Al2Ga3P3Se3 (Pm)

This crystal was built from Ga5P3Se3 (Pmm2; itself a constructed crystal) by replacing 40% of the Ga by Al in an ordered pattern.

Method
The geometry is from HSE06 (our DFT code, 420 eV cutoff) under symmetry constraints. Values from r2SCAN (our DFT code), the machine-learned potential MACE-MPA-0 and rSCAN (GPAW) follow a separate relaxation.

Computing times, on virtual CPUs of a shared AMD EPYC server
Method | k-points | One run
HSE06 (our DFT code) | 6×2×4 | 2.1 min on 2 CPUs
r2SCAN (our DFT code) | 7×3×5 | 97 s on 1 CPU
rSCAN (GPAW) | 7×3×5 | not given
HSEsol (our DFT code) | 4×2×3 | 1.8 min on 1 CPU
MACE-MPA-0 | n/a | under 1 s on 1 CPU
One run is the wall time to compute the 11-atom cell from scratch, at fixed geometry with those k-points, plus any analysis of its bands, orbitals and charges, which differs between methods. Semilocal runs correct the energies, forces and stresses of HSE06 (our DFT code) and HSEsol (our DFT code) for a coarse k-mesh, and a single run's time leaves them out.

The formation energy's elemental references include orthorhombic P.

Structure
Monoclinic, Pm (No. 6), with a = 5.530 Å, b = 3.865 Å, c = 11.596 Å, β = 90.0°
P 1b (0.751, 1/2, 0.0007), 1a (0.248, 0, 0.8315), 1a (0.251, 0, 0.1662)
Ga 1a (0.001, 0, 0.9991), 1a (0.009, 0, 0.3357), 1b (0.495, 1/2, 0.8381)
Al 1a (0.005, 0, 0.6614), 1b (0.499, 1/2, 0.1651)
Se 1a (0.255, 0, 0.5005), 1b (0.735, 1/2, 0.6612), 1b (0.731, 1/2, 0.3405)

Properties
Property | HSE06 | r2SCAN | MACE-MPA-0 | rSCAN
Band gap (eV) | 1.82 | 1.33 | n/a | 1.28
Formation energy (eV/atom) | −0.700 | −0.709 | −0.596 | −0.716
Volume per atom (Å³) | 22.53 | 22.43 | 23.02 | 22.52
Bulk modulus (GPa) | n/a | n/a | 55 | n/a
Harmonic-mean hole mass (m_e) | n/a | 0.74 | n/a | n/a
Shear modulus (GPa) | n/a | n/a | 30 | n/a

In HSE06 the gap is indirect.

Stability
At 0 K, HSE06 finds no imaginary vibration at the zone centre. Its HSE06 energy of mixing from Ga5P3Se3 and Al5P3Se3 in the Pmm2 structure is −4 meV/atom.